Relaxed structures from a DFT study of an adatom of Se on free-standing monolayer 2H-WSe2

They can include metastable forms and reference structures, such as a clean host or a free molecule. Learned potentials proposed many of the starting structures, and made any amorphous part.

A slab (Se73W36), relaxed in rev-vdW-DF2:
109
Lattice="19.8263 0 0 -9.9132 17.1701 0 0 0 19" pbc="T T F"
Se -0.004 1.924 6.73
Se 3.308 1.924 6.73
Se 9.914 1.908 6.749
Se 13.216 1.908 6.749
Se -1.654 4.775 6.748
Se 4.958 4.775 6.748
Se 8.261 4.77 6.749
Se 14.869 4.77 6.749
Se 9.912 7.631 6.749
Se 13.218 7.63 6.749
Se -4.953 10.489 6.748
Se 8.257 10.489 6.748
Se -6.597 13.343 6.73
Se 9.901 13.343 6.73
Se -4.941 16.212 6.73
Se -1.647 16.215 6.748
Se 4.951 16.215 6.748
Se 8.245 16.212 6.73
Se 6.609 1.908 6.751
Se 16.521 1.908 6.751
Se 1.652 4.771 6.755
Se 11.565 4.769 6.75
Se -3.303 7.632 6.752
Se 0 7.633 6.752
Se 3.304 7.633 6.752
Se 6.607 7.632 6.752
Se -1.651 10.493 6.752
Se 1.652 10.493 6.755
Se 4.955 10.493 6.752
Se 11.565 10.492 6.751
Se -3.304 13.354 6.755
Se 0.001 13.353 6.752
Se 3.303 13.354 6.752
Se 6.608 13.354 6.755
Se -8.261 16.216 6.784
Se 1.652 16.215 6.752
W 3.356 0.03 8.414
W 9.913 0.001 8.432
W 13.217 0.001 8.432
W 19.774 0.03 8.414
W -1.647 2.867 8.427
W 1.652 2.851 8.427
W 4.951 2.867 8.427
W 8.263 2.863 8.43
W 11.565 2.861 8.431
W 14.867 2.863 8.43
W -3.306 5.723 8.431
W -0.004 5.725 8.432
W 3.307 5.725 8.432
W 6.61 5.723 8.432
W 9.912 5.724 8.431
W 13.218 5.724 8.431
W -4.958 8.584 8.431
W -1.651 8.586 8.434
W 1.652 8.584 8.435
W 4.955 8.586 8.434
W 8.262 8.584 8.431
W 11.565 8.583 8.43
W -6.602 11.449 8.427
W -3.305 11.443 8.432
W -0.001 11.447 8.435
W 3.305 11.447 8.435
W 6.609 11.443 8.432
W 9.906 11.449 8.427
W 11.565 14.249 8.414
W -4.966 14.314 8.427
W -1.65 14.311 8.433
W 1.652 14.307 8.434
W 4.954 14.311 8.432
W 8.27 14.314 8.427
W -3.303 17.163 8.427
W 6.607 17.163 8.427
Se -8.261 16.216 10.003
Se -0.005 1.91 10.116
Se 3.309 1.91 10.116
Se 6.607 1.907 10.106
Se 9.913 1.909 10.113
Se 13.217 1.909 10.113
Se 16.523 1.907 10.106
Se -1.654 4.77 10.113
Se 1.652 4.764 10.108
Se 4.958 4.77 10.113
Se 8.261 4.769 10.113
Se 11.565 4.77 10.111
Se 14.869 4.769 10.112
Se -3.305 7.631 10.113
Se 0 7.63 10.116
Se 3.304 7.63 10.116
Se 6.609 7.631 10.113
Se 9.914 7.631 10.112
Se 13.217 7.631 10.112
Se -4.957 10.491 10.113
Se -1.653 10.493 10.116
Se 1.652 10.493 10.115
Se 4.957 10.494 10.116
Se 8.261 10.491 10.113
Se 11.565 10.494 10.106
Se -6.61 13.349 10.116
Se 9.914 13.35 10.116
Se -3.31 13.358 10.108
Se -0.001 13.355 10.116
Se 3.305 13.355 10.116
Se 6.614 13.358 10.108
Se -4.953 16.219 10.116
Se -1.651 16.218 10.113
Se 1.652 16.217 10.113
Se 4.955 16.218 10.113
Se 8.257 16.219 10.116
Se -8.263 16.214 12.27

A slab (Se163W81), relaxed in r2SCAN+rVV10:
244
Lattice="29.6926 0 0 -14.8463 25.7145 0 0 0 19" pbc="T T F"
Se -0.004 1.921 6.758
Se 3.303 1.92 6.758
Se 6.599 1.905 6.777
Se 9.898 1.905 6.776
Se 13.197 1.905 6.778
Se 16.496 1.905 6.778
Se 19.795 1.905 6.778
Se 23.093 1.905 6.776
Se 26.392 1.905 6.777
Se -1.651 4.767 6.775
Se 1.65 4.763 6.781
Se 4.95 4.767 6.775
Se 8.248 4.763 6.776
Se 11.547 4.762 6.778
Se 14.846 4.762 6.778
Se 18.145 4.762 6.778
Se 21.445 4.762 6.778
Se 24.743 4.763 6.776
Se -3.299 7.619 6.778
Se 0 7.62 6.779
Se 3.299 7.62 6.779
Se 6.598 7.619 6.778
Se 9.898 7.619 6.778
Se 13.197 7.619 6.778
Se 16.496 7.619 6.778
Se 19.795 7.619 6.778
Se 23.094 7.619 6.778
Se -4.949 10.476 6.778
Se -1.65 10.476 6.778
Se 1.65 10.476 6.778
Se 4.949 10.476 6.778
Se 8.248 10.476 6.778
Se 11.547 10.476 6.778
Se 14.846 10.476 6.778
Se 18.145 10.476 6.778
Se 21.445 10.476 6.778
Se -6.598 13.334 6.778
Se -3.299 13.334 6.778
Se 0 13.334 6.778
Se 3.299 13.334 6.778
Se 6.598 13.334 6.778
Se 9.897 13.334 6.778
Se 13.197 13.334 6.778
Se 16.496 13.334 6.778
Se 19.795 13.334 6.778
Se -8.248 16.191 6.778
Se -4.949 16.191 6.778
Se -1.65 16.191 6.778
Se 1.65 16.191 6.778
Se 4.949 16.191 6.778
Se 8.248 16.191 6.778
Se 11.546 16.191 6.778
Se 14.846 16.19 6.776
Se 18.146 16.19 6.776
Se -9.894 19.044 6.775
Se -6.597 19.048 6.779
Se -3.299 19.048 6.778
Se 0 19.048 6.778
Se 3.299 19.048 6.778
Se 6.598 19.048 6.779
Se 9.897 19.048 6.779
Se 13.193 19.044 6.775
Se 16.496 19.047 6.777
Se -11.536 21.894 6.758
Se -8.247 21.904 6.781
Se -4.948 21.904 6.779
Se -1.65 21.905 6.778
Se 1.65 21.905 6.778
Se 4.949 21.905 6.778
Se 8.247 21.904 6.779
Se 11.546 21.904 6.781
Se 14.835 21.894 6.758
Se -13.197 24.762 6.809
Se -9.882 24.758 6.758
Se -6.593 24.761 6.775
Se -3.299 24.762 6.778
Se 0 24.762 6.778
Se 3.299 24.762 6.778
Se 6.598 24.761 6.778
Se 9.892 24.761 6.775
Se 13.181 24.758 6.757
W 3.347 0.028 8.426
W 9.898 0.001 8.442
W 13.197 0 8.443
W 16.496 0 8.443
W 19.795 0 8.443
W 23.094 0.001 8.442
W 29.643 0.028 8.425
W 1.649 2.848 8.437
W -1.645 2.862 8.437
W 4.943 2.862 8.438
W 8.249 2.858 8.441
W 11.547 2.857 8.443
W 14.846 2.857 8.443
W 18.146 2.857 8.443
W 21.444 2.857 8.442
W 24.742 2.858 8.44
W -3.3 5.714 8.442
W -0.003 5.716 8.443
W 3.302 5.716 8.443
W 6.599 5.714 8.442
W 9.898 5.714 8.443
W 13.197 5.714 8.443
W 16.496 5.714 8.443
W 19.795 5.714 8.443
W 23.094 5.714 8.442
W -4.949 8.572 8.443
W -1.649 8.572 8.444
W 1.65 8.571 8.444
W 4.949 8.572 8.443
W 8.248 8.572 8.443
W 11.547 8.572 8.443
W 14.846 8.572 8.443
W 18.145 8.572 8.443
W 21.445 8.572 8.443
W -6.598 11.429 8.443
W -3.299 11.429 8.443
W 0 11.429 8.443
W 3.299 11.429 8.443
W 6.598 11.429 8.443
W 9.897 11.429 8.443
W 13.197 11.429 8.443
W 16.496 11.429 8.443
W 19.795 11.429 8.443
W -8.248 14.286 8.443
W -4.949 14.286 8.443
W -1.65 14.286 8.443
W 1.65 14.286 8.443
W 4.949 14.286 8.443
W 8.248 14.286 8.443
W 11.547 14.286 8.443
W 14.846 14.286 8.442
W 18.145 14.286 8.443
W -9.898 17.142 8.442
W -6.598 17.143 8.443
W -3.299 17.143 8.443
W 0 17.143 8.443
W 3.299 17.143 8.443
W 6.598 17.143 8.443
W 9.897 17.143 8.444
W 13.197 17.143 8.442
W 16.496 17.141 8.44
W -11.54 20.002 8.438
W -8.248 19.997 8.443
W -4.949 20 8.444
W -1.65 20 8.443
W 1.65 20 8.443
W 4.949 20 8.443
W 8.248 20 8.444
W 11.547 19.997 8.443
W 14.839 20.003 8.438
W 16.496 22.802 8.426
W -9.905 22.862 8.438
W -6.596 22.859 8.443
W -3.299 22.857 8.443
W 0 22.857 8.443
W 3.299 22.857 8.443
W 6.598 22.857 8.444
W 9.895 22.859 8.443
W 13.205 22.862 8.437
W -8.246 25.707 8.438
W 11.545 25.707 8.437
Se -13.199 24.763 10.003
Se -0.005 1.906 10.109
Se 3.303 1.907 10.109
Se 6.597 1.904 10.101
Se 9.897 1.905 10.107
Se 13.197 1.905 10.108
Se 16.496 1.905 10.108
Se 19.795 1.905 10.108
Se 23.094 1.905 10.107
Se 26.394 1.904 10.1
Se -1.651 4.762 10.107
Se 1.649 4.757 10.103
Se 4.95 4.763 10.108
Se 8.248 4.761 10.107
Se 11.547 4.762 10.108
Se 14.846 4.762 10.108
Se 18.145 4.762 10.108
Se 21.445 4.762 10.107
Se 24.743 4.761 10.107
Se -3.3 7.619 10.107
Se 0 7.618 10.11
Se 3.299 7.619 10.11
Se 6.598 7.619 10.108
Se 9.898 7.619 10.108
Se 13.197 7.619 10.108
Se 16.496 7.619 10.108
Se 19.795 7.619 10.108
Se 23.094 7.619 10.108
Se -4.949 10.476 10.108
Se -1.65 10.476 10.108
Se 1.65 10.476 10.108
Se 4.949 10.476 10.108
Se 8.248 10.476 10.108
Se 11.547 10.476 10.108
Se 14.846 10.476 10.108
Se 18.145 10.476 10.108
Se 21.445 10.476 10.108
Se -6.598 13.334 10.108
Se -3.299 13.334 10.108
Se 0 13.334 10.108
Se 3.299 13.334 10.108
Se 6.598 13.334 10.108
Se 9.897 13.334 10.108
Se 13.197 13.334 10.108
Se 16.496 13.334 10.108
Se 19.795 13.334 10.108
Se -8.248 16.191 10.108
Se -4.949 16.191 10.108
Se -1.65 16.191 10.108
Se 1.65 16.191 10.108
Se 4.949 16.191 10.108
Se 8.248 16.191 10.108
Se 11.547 16.191 10.108
Se 14.847 16.191 10.107
Se 18.145 16.19 10.107
Se -9.898 19.046 10.108
Se -6.599 19.048 10.11
Se -3.299 19.048 10.108
Se 0 19.048 10.108
Se 3.299 19.048 10.108
Se 6.598 19.048 10.108
Se 9.898 19.048 10.11
Se 13.197 19.046 10.107
Se 16.496 19.049 10.101
Se -11.548 21.9 10.109
Se -8.253 21.908 10.103
Se -4.949 21.905 10.11
Se -1.65 21.905 10.108
Se 1.65 21.905 10.108
Se 4.949 21.905 10.108
Se 8.249 21.905 10.11
Se 11.552 21.908 10.103
Se 14.847 21.901 10.109
Se -9.894 24.765 10.109
Se -6.597 24.763 10.108
Se -3.299 24.762 10.108
Se 0 24.762 10.108
Se 3.299 24.762 10.108
Se 6.598 24.763 10.108
Se 9.896 24.763 10.107
Se 13.193 24.765 10.109
Se -13.208 24.766 12.243

A slab (Se73W36, charge -1, net moment 1 μB), relaxed in rev-vdW-DF2:
109
Lattice="19.8263 0 0 -9.9132 17.1701 0 0 0 19" pbc="T T F"
Se 0 1.907 6.587
Se 3.302 1.909 6.627
Se 6.608 1.905 6.634
Se 9.913 1.906 6.638
Se 13.218 1.905 6.635
Se 16.524 1.909 6.628
Se -1.652 4.767 6.628
Se 1.652 4.767 6.628
Se 4.956 4.769 6.634
Se 8.261 4.769 6.637
Se 11.566 4.769 6.637
Se 14.87 4.769 6.634
Se -3.302 7.632 6.635
Se 0 7.626 6.637
Se 3.302 7.632 6.635
Se 6.608 7.632 6.637
Se 9.913 7.631 6.638
Se 13.218 7.631 6.637
Se -4.955 10.494 6.639
Se -1.652 10.493 6.639
Se 1.651 10.493 6.639
Se 4.955 10.494 6.639
Se 8.26 10.494 6.637
Se 11.566 10.494 6.637
Se -6.607 13.356 6.635
Se -3.304 13.355 6.639
Se 0 13.354 6.64
Se 3.304 13.355 6.639
Se 6.607 13.356 6.635
Se 9.913 13.355 6.634
Se -8.263 16.218 6.627
Se -4.961 16.219 6.637
Se -1.653 16.215 6.639
Se 1.652 16.215 6.639
Se 4.961 16.219 6.637
Se 8.263 16.218 6.627
W 0 0.024 8.3
W 3.297 0.005 8.312
W 6.607 0 8.317
W 9.913 -0.001 8.319
W 13.219 0 8.318
W 16.53 0.005 8.312
W -1.631 2.849 8.3
W 1.631 2.849 8.3
W 4.958 2.862 8.313
W 8.259 2.86 8.317
W 11.567 2.86 8.317
W 14.869 2.862 8.313
W -3.305 5.724 8.313
W 0 5.714 8.312
W 3.305 5.724 8.313
W 6.608 5.723 8.316
W 9.913 5.722 8.318
W 13.218 5.723 8.316
W -4.954 8.584 8.317
W -1.651 8.584 8.318
W 1.651 8.584 8.318
W 4.954 8.584 8.317
W 8.26 8.586 8.318
W 11.566 8.586 8.318
W -6.608 11.449 8.317
W -3.303 11.447 8.319
W 0 11.447 8.32
W 3.303 11.447 8.319
W 6.608 11.449 8.317
W 9.913 11.448 8.316
W -8.261 14.308 8.313
W -4.957 14.31 8.317
W -1.652 14.308 8.32
W 1.652 14.308 8.32
W 4.957 14.31 8.318
W 8.261 14.308 8.313
Se 0 1.907 10.014
Se 3.292 1.913 9.996
Se 6.603 1.907 9.998
Se 9.913 1.908 9.998
Se 13.223 1.907 9.998
Se 16.535 1.913 9.997
Se -1.65 4.755 9.997
Se 1.65 4.756 9.996
Se 4.953 4.767 9.995
Se 8.259 4.769 9.998
Se 11.567 4.769 9.998
Se 14.873 4.767 9.995
Se -3.301 7.626 9.998
Se 0 7.619 9.996
Se 3.301 7.627 9.998
Se 6.608 7.63 9.998
Se 9.913 7.631 9.998
Se 13.219 7.63 9.998
Se -4.957 10.493 9.998
Se -1.652 10.491 10
Se 1.652 10.491 10
Se 4.957 10.493 9.998
Se 8.262 10.495 9.998
Se 11.564 10.495 9.998
Se -6.611 13.36 9.998
Se -3.306 13.356 10
Se 0 13.355 10.001
Se 3.306 13.356 10
Se 6.611 13.36 9.998
Se 9.913 13.359 9.995
Se -8.272 16.225 9.997
Se -4.967 16.222 9.996
Se -1.655 16.217 10
Se 1.654 16.217 10
Se 4.967 16.222 9.996
Se 8.272 16.225 9.996
Se 0.004 1.906 12.413

A slab (Se163W81, charge -1, net moment 1 μB), relaxed in r2SCAN+rVV10:
244
Lattice="29.6926 0 0 -14.8463 25.7145 0 0 0 19" pbc="T T F"
Se 0 1.904 6.624
Se 3.297 1.907 6.677
Se 6.6 1.902 6.688
Se 9.899 1.902 6.701
Se 13.197 1.902 6.706
Se 16.495 1.902 6.706
Se 19.794 1.903 6.7
Se 23.093 1.902 6.688
Se 26.395 1.907 6.677
Se -1.651 4.759 6.677
Se 1.651 4.759 6.677
Se 4.95 4.763 6.685
Se 8.249 4.761 6.696
Se 11.548 4.76 6.704
Se 14.846 4.76 6.706
Se 18.145 4.76 6.704
Se 21.443 4.761 6.696
Se 24.742 4.763 6.685
Se -3.297 7.622 6.688
Se 0 7.617 6.689
Se 3.297 7.622 6.688
Se 6.598 7.621 6.696
Se 9.898 7.619 6.702
Se 13.197 7.618 6.706
Se 16.496 7.618 6.706
Se 19.795 7.619 6.702
Se 23.094 7.621 6.696
Se -4.948 10.478 6.7
Se -1.649 10.479 6.698
Se 1.649 10.479 6.698
Se 4.947 10.478 6.701
Se 8.247 10.478 6.704
Se 11.547 10.477 6.706
Se 14.846 10.476 6.707
Se 18.146 10.477 6.706
Se 21.446 10.478 6.704
Se -6.597 13.335 6.706
Se -3.298 13.336 6.706
Se 0 13.336 6.706
Se 3.298 13.336 6.706
Se 6.597 13.335 6.706
Se 9.896 13.334 6.706
Se 13.196 13.334 6.706
Se 16.496 13.334 6.706
Se 19.797 13.334 6.706
Se -8.246 16.191 6.706
Se -4.947 16.192 6.709
Se -1.649 16.192 6.711
Se 1.649 16.192 6.711
Se 4.947 16.192 6.709
Se 8.246 16.191 6.706
Se 11.545 16.191 6.704
Se 14.846 16.191 6.702
Se 18.147 16.191 6.704
Se -9.895 19.048 6.701
Se -6.596 19.048 6.706
Se -3.297 19.048 6.711
Se 0 19.048 6.712
Se 3.297 19.048 6.711
Se 6.596 19.048 6.706
Se 9.895 19.048 6.7
Se 13.195 19.047 6.696
Se 16.497 19.047 6.696
Se -11.544 21.905 6.688
Se -8.245 21.904 6.698
Se -4.946 21.903 6.706
Se -1.649 21.904 6.711
Se 1.649 21.904 6.711
Se 4.946 21.904 6.706
Se 8.245 21.904 6.698
Se 11.544 21.905 6.688
Se 14.846 21.904 6.685
Se -13.199 24.763 6.677
Se -9.9 24.763 6.688
Se -6.597 24.76 6.698
Se -3.298 24.76 6.706
Se 0 24.76 6.709
Se 3.298 24.76 6.706
Se 6.597 24.76 6.698
Se 9.899 24.763 6.689
Se 13.199 24.763 6.677
W 0 0.034 8.33
W 3.292 0.004 8.345
W 26.4 0.004 8.345
W -1.62 2.84 8.33
W 1.62 2.84 8.33
W 4.951 2.859 8.347
W 24.742 2.859 8.347
W -3.302 5.715 8.347
W 0 5.706 8.345
W 3.302 5.715 8.347
W -13.197 22.855 8.347
W 13.197 22.855 8.347
W 6.595 0 8.356
W 9.896 -0.001 8.366
W 13.196 -0.001 8.372
W 16.496 -0.001 8.372
W 19.797 -0.001 8.366
W 23.097 0 8.356
W 8.244 2.855 8.359
W 11.546 2.856 8.368
W 14.846 2.856 8.371
W 18.147 2.856 8.368
W 21.449 2.855 8.359
W 6.596 5.713 8.356
W 9.896 5.712 8.365
W 13.196 5.713 8.37
W 16.497 5.713 8.37
W 19.797 5.713 8.365
W 23.097 5.713 8.356
W -4.944 8.569 8.359
W -1.648 8.569 8.356
W 1.648 8.569 8.356
W 4.944 8.569 8.359
W 8.246 8.571 8.365
W 11.546 8.571 8.369
W 14.846 8.571 8.371
W 18.147 8.571 8.369
W 21.447 8.571 8.365
W -6.596 11.429 8.368
W -3.298 11.428 8.366
W 0 11.428 8.366
W 3.297 11.428 8.367
W 6.596 11.429 8.368
W 9.896 11.429 8.37
W 13.196 11.429 8.371
W 16.496 11.429 8.371
W 19.797 11.429 8.37
W -8.247 14.287 8.371
W -4.947 14.286 8.372
W -1.649 14.286 8.373
W 1.649 14.286 8.373
W 4.947 14.286 8.372
W 8.247 14.287 8.371
W 11.546 14.287 8.37
W 14.846 14.287 8.369
W 18.146 14.287 8.37
W -9.897 17.145 8.368
W -6.597 17.144 8.372
W -3.299 17.143 8.375
W 0 17.143 8.377
W 3.299 17.143 8.375
W 6.597 17.144 8.372
W 9.897 17.145 8.368
W 13.196 17.145 8.365
W 16.497 17.145 8.365
W -11.547 20.005 8.359
W -8.247 20.002 8.366
W -4.948 20.001 8.373
W -1.649 20 8.377
W 1.649 20 8.377
W 4.948 20.001 8.373
W 8.248 20.002 8.366
W 11.547 20.005 8.359
W 14.846 20.003 8.356
W -9.899 22.86 8.356
W -6.599 22.858 8.366
W -3.299 22.857 8.373
W 0 22.857 8.375
W 3.299 22.857 8.373
W 6.599 22.858 8.366
W 9.899 22.86 8.356
Se 0 1.904 10.033
Se 3.284 1.911 10.011
Se 6.587 1.904 10.021
Se 9.89 1.905 10.028
Se 13.194 1.905 10.035
Se 16.498 1.905 10.035
Se 19.802 1.905 10.029
Se 23.105 1.904 10.021
Se 26.409 1.911 10.011
Se -1.647 4.745 10.011
Se 1.647 4.745 10.011
Se 4.942 4.758 10.015
Se 8.241 4.759 10.024
Se 11.543 4.761 10.032
Se 14.846 4.761 10.035
Se 18.15 4.761 10.032
Se 21.452 4.759 10.024
Se 24.751 4.758 10.015
Se -3.293 7.61 10.021
Se 0 7.603 10.017
Se 3.293 7.61 10.021
Se 6.593 7.614 10.025
Se 9.893 7.616 10.03
Se 13.195 7.618 10.034
Se 16.498 7.618 10.034
Se 19.8 7.616 10.031
Se 23.1 7.614 10.025
Se -4.945 10.47 10.029
Se -1.648 10.468 10.028
Se 1.648 10.468 10.028
Se 4.945 10.47 10.029
Se 8.245 10.474 10.032
Se 11.545 10.475 10.034
Se 14.846 10.476 10.035
Se 18.147 10.475 10.034
Se 21.448 10.474 10.032
Se -6.597 13.331 10.035
Se -3.298 13.329 10.035
Se 0 13.329 10.035
Se 3.298 13.329 10.035
Se 6.597 13.331 10.035
Se 9.897 13.334 10.035
Se 13.196 13.335 10.034
Se 16.496 13.335 10.034
Se 19.796 13.334 10.035
Se -8.249 16.193 10.035
Se -4.95 16.19 10.038
Se -1.65 16.189 10.04
Se 1.65 16.189 10.04
Se 4.95 16.19 10.038
Se 8.249 16.193 10.035
Se 11.548 16.195 10.032
Se 14.846 16.196 10.031
Se 18.145 16.195 10.032
Se -3.301 19.048 10.04
Se 0 19.048 10.042
Se 3.301 19.048 10.04
Se -9.902 19.054 10.029
Se -6.602 19.051 10.035
Se 6.602 19.051 10.035
Se 9.901 19.054 10.029
Se 13.198 19.055 10.024
Se 16.494 19.055 10.024
Se -11.552 21.915 10.021
Se -8.254 21.911 10.028
Se -4.953 21.907 10.035
Se -1.651 21.906 10.04
Se 1.651 21.906 10.04
Se 4.953 21.907 10.035
Se 8.254 21.911 10.028
Se 11.552 21.915 10.021
Se 14.846 21.914 10.015
Se -13.21 24.773 10.011
Se -9.911 24.77 10.017
Se -6.607 24.765 10.027
Se -3.303 24.763 10.035
Se 0 24.763 10.038
Se 3.303 24.763 10.035
Se 6.606 24.765 10.027
Se 9.911 24.77 10.017
Se 13.21 24.772 10.011
Se 0.004 1.903 12.376

A slab (Se73W36, charge -2), relaxed in rev-vdW-DF2:
109
Lattice="19.8263 0 0 -9.9132 17.1701 0 0 0 19" pbc="T T F"
Se 8.261 16.216 6.464
Se -0.002 1.88 6.602
Se 3.304 1.907 6.585
Se 6.607 1.905 6.589
Se 9.914 1.905 6.589
Se 13.217 1.908 6.586
Se 16.523 1.88 6.604
Se -1.652 4.753 6.59
Se 1.645 4.766 6.586
Se 4.954 4.769 6.588
Se 8.261 4.769 6.589
Se 11.567 4.769 6.589
Se 14.876 4.766 6.586
Se -3.303 7.628 6.591
Se -0.001 7.628 6.591
Se 3.303 7.632 6.59
Se 6.607 7.633 6.589
Se 9.914 7.633 6.589
Se 13.219 7.632 6.59
Se -4.958 10.495 6.59
Se -1.652 10.493 6.589
Se 1.654 10.495 6.591
Se 4.956 10.5 6.586
Se 8.261 10.492 6.585
Se 11.566 10.5 6.586
Se -6.623 13.362 6.59
Se -3.307 13.354 6.591
Se 0.003 13.355 6.591
Se 3.319 13.363 6.59
Se 6.632 13.369 6.603
Se 9.89 13.369 6.603
Se -8.286 16.228 6.602
Se -4.963 16.212 6.586
Se -1.652 16.215 6.59
Se 1.658 16.212 6.586
Se 4.981 16.229 6.603
W 3.313 0.01 8.268
W 13.208 0.01 8.269
W 1.665 2.864 8.268
W 4.954 2.86 8.267
W 8.261 2.86 8.268
W 11.567 2.861 8.267
W 14.856 2.865 8.269
W 18.174 2.85 8.272
W -3.3 5.718 8.27
W -0.005 5.718 8.27
W 3.298 5.722 8.268
W 6.607 5.724 8.268
W 9.914 5.724 8.268
W 13.224 5.722 8.268
W -4.956 8.586 8.269
W -1.652 8.586 8.27
W 1.651 8.586 8.269
W 4.955 8.591 8.268
W 8.261 8.587 8.267
W 11.567 8.591 8.268
W -3.304 11.446 8.27
W -0.001 11.446 8.27
W 6.613 11.434 8.269
W 9.909 11.433 8.269
W -6.611 11.453 8.27
W 3.306 11.453 8.27
W -4.963 14.307 8.27
W -1.652 14.307 8.269
W 1.659 14.307 8.27
W 4.966 14.314 8.272
W 11.556 14.314 8.272
W 8.261 14.424 8.271
W 6.71 17.112 8.271
W 9.813 17.112 8.27
W -3.309 17.165 8.268
W 0.004 17.165 8.268
Se 0 1.882 9.949
Se 6.607 1.907 9.948
Se 9.915 1.907 9.948
Se 16.522 1.883 9.949
Se 4.955 4.768 9.948
Se 8.261 4.769 9.947
Se 11.567 4.768 9.948
Se -3.304 7.628 9.949
Se -0.001 7.628 9.949
Se 3.305 7.631 9.947
Se 6.609 7.633 9.948
Se 9.913 7.633 9.948
Se 13.217 7.631 9.947
Se -4.959 10.495 9.949
Se 1.654 10.495 9.949
Se -3.308 13.355 9.949
Se 0.003 13.355 9.949
Se 6.631 13.367 9.95
Se 9.891 13.367 9.949
Se -8.283 16.229 9.949
Se -1.652 16.216 9.947
Se 4.978 16.229 9.95
Se 3.304 1.907 9.951
Se 13.217 1.908 9.952
Se -1.652 4.753 9.953
Se 1.647 4.764 9.953
Se 14.875 4.765 9.953
Se -1.652 10.493 9.95
Se 4.958 10.5 9.953
Se 8.261 10.493 9.952
Se 11.564 10.5 9.953
Se -6.623 13.362 9.952
Se 3.319 13.363 9.953
Se -4.964 16.214 9.953
Se 1.659 16.214 9.953
Se 8.261 16.217 10.101
Se 8.263 16.22 12.536
